Relaxed crystal structures

La6Ni4RuAl3Sn (P-6m2), relaxed in r2SCAN:
{"group": "P-6m2", "cell": {"a": 9.596, "c": 4.274}, "sites": [["La", "3j", 0.8268, 0.1732, 0], ["La", "3k", 0.4591, 0.5409, 0.5], ["Ni", "1a", 0, 0, 0], ["Ni", "3j", 0.176, 0.824, 0], ["Ru", "1c", "1/3", "2/3", 0], ["Al", "3k", 0.0947, 0.9053, 0.5], ["Sn", "1f", "2/3", "1/3", 0.5]]}

Y5Ni2Bi (I4/mcm), relaxed in r2SCAN:
{"group": "I4/mcm", "cell": {"a": 7.72, "c": 13.441}, "sites": [["Y", "4c", 0, 0, 0], ["Y", "16l", 0.1553, 0.6553, 0.1342], ["Ni", "8h", 0.368, 0.868, 0], ["Bi", "4a", 0, 0, 0.25]]}

Y5Ni2Sb (I4/mcm), relaxed in r2SCAN:
{"group": "I4/mcm", "cell": {"a": 7.669, "c": 13.299}, "sites": [["Y", "4c", 0, 0, 0], ["Y", "16l", 0.1566, 0.6566, 0.1366], ["Ni", "8h", 0.3694, 0.8694, 0], ["Sb", "4a", 0, 0, 0.25]]}

Lu5Ni2Sb (I4/mcm), relaxed in r2SCAN:
{"group": "I4/mcm", "cell": {"a": 7.397, "c": 13.08}, "sites": [["Lu", "4c", 0, 0, 0], ["Lu", "16l", 0.1563, 0.6563, 0.1371], ["Ni", "8h", 0.368, 0.868, 0], ["Sb", "4a", 0, 0, 0.25]]}

Y5Ni2Sn (I4/mcm), relaxed in r2SCAN:
{"group": "I4/mcm", "cell": {"a": 7.701, "c": 13.301}, "sites": [["Y", "4c", 0, 0, 0], ["Y", "16l", 0.1591, 0.6591, 0.1361], ["Ni", "8h", 0.3731, 0.8731, 0], ["Sn", "4a", 0, 0, 0.25]]}

Y2Ni2Sn (Immm), relaxed in r2SCAN:
{"group": "Immm", "cell": {"a": 4.267, "b": 5.592, "c": 8.313}, "sites": [["Y", "4j", 0.5, 0, 0.2972], ["Ni", "4h", 0, 0.212, 0.5], ["Sn", "2a", 0, 0, 0]]}

Lu5Ni2Sn (I4/mcm), relaxed in r2SCAN:
{"group": "I4/mcm", "cell": {"a": 7.434, "c": 13.083}, "sites": [["Lu", "4c", 0, 0, 0], ["Lu", "16l", 0.1592, 0.6592, 0.1358], ["Ni", "8h", 0.3719, 0.8719, 0], ["Sn", "4a", 0, 0, 0.25]]}

Y5Ni2In (I4/mcm), relaxed in r2SCAN:
{"group": "I4/mcm", "cell": {"a": 7.714, "c": 13.378}, "sites": [["Y", "4c", 0, 0, 0], ["Y", "16l", 0.1602, 0.6602, 0.1345], ["Ni", "8h", 0.3746, 0.8746, 0], ["In", "4a", 0, 0, 0.25]]}

Y5Ni2Pb (I4/mcm), relaxed in r2SCAN:
{"group": "I4/mcm", "cell": {"a": 7.73, "c": 13.37}, "sites": [["Y", "4c", 0, 0, 0], ["Y", "16l", 0.1583, 0.6583, 0.1345], ["Ni", "8h", 0.3721, 0.8721, 0], ["Pb", "4a", 0, 0, 0.25]]}

LaNiIn (P-62m), relaxed in r2SCAN:
{"group": "P-62m", "cell": {"a": 7.587, "c": 4.035}, "sites": [["La", "3g", 0.5823, 0, 0.5], ["In", "3f", 0.2405, 0, 0], ["Ni", "1b", 0, 0, 0.5], ["Ni", "2c", "1/3", "2/3", 0]]}

Y5Ni2Tl (I4/mcm), relaxed in r2SCAN:
{"group": "I4/mcm", "cell": {"a": 7.713, "c": 13.343}, "sites": [["Y", "4c", 0, 0, 0], ["Y", "16l", 0.1599, 0.6599, 0.1345], ["Ni", "8h", 0.3741, 0.8741, 0], ["Tl", "4a", 0, 0, 0.25]]}

Y5Ni2Pb (Cmcm), relaxed in r2SCAN:
{"group": "Cmcm", "cell": {"a": 15.319, "b": 8.248, "c": 6.407}, "sites": [["Y", "4c", 0, 0.2321, 0.25], ["Y", "8g", 0.1356, 0.8855, 0.25], ["Y", "8e", 0.3269, 0, 0], ["Ni", "8g", 0.2981, 0.6984, 0.25], ["Pb", "4c", 0, 0.6149, 0.25]]}

Y5Ni2Pb (Pmmn), relaxed in r2SCAN:
{"group": "Pmmn", "origin": 2, "cell": {"a": 4.177, "b": 18.652, "c": 5.285}, "sites": [["Y", "2a", 0.25, 0.25, 0.6547], ["Y", "4e", 0.25, 0.3839, 0.1484], ["Y", "4e", 0.25, 0.5688, 0.3547], ["Ni", "4e", 0.25, 0.5127, 0.8672], ["Pb", "2b", 0.25, 0.75, 0.8335]]}
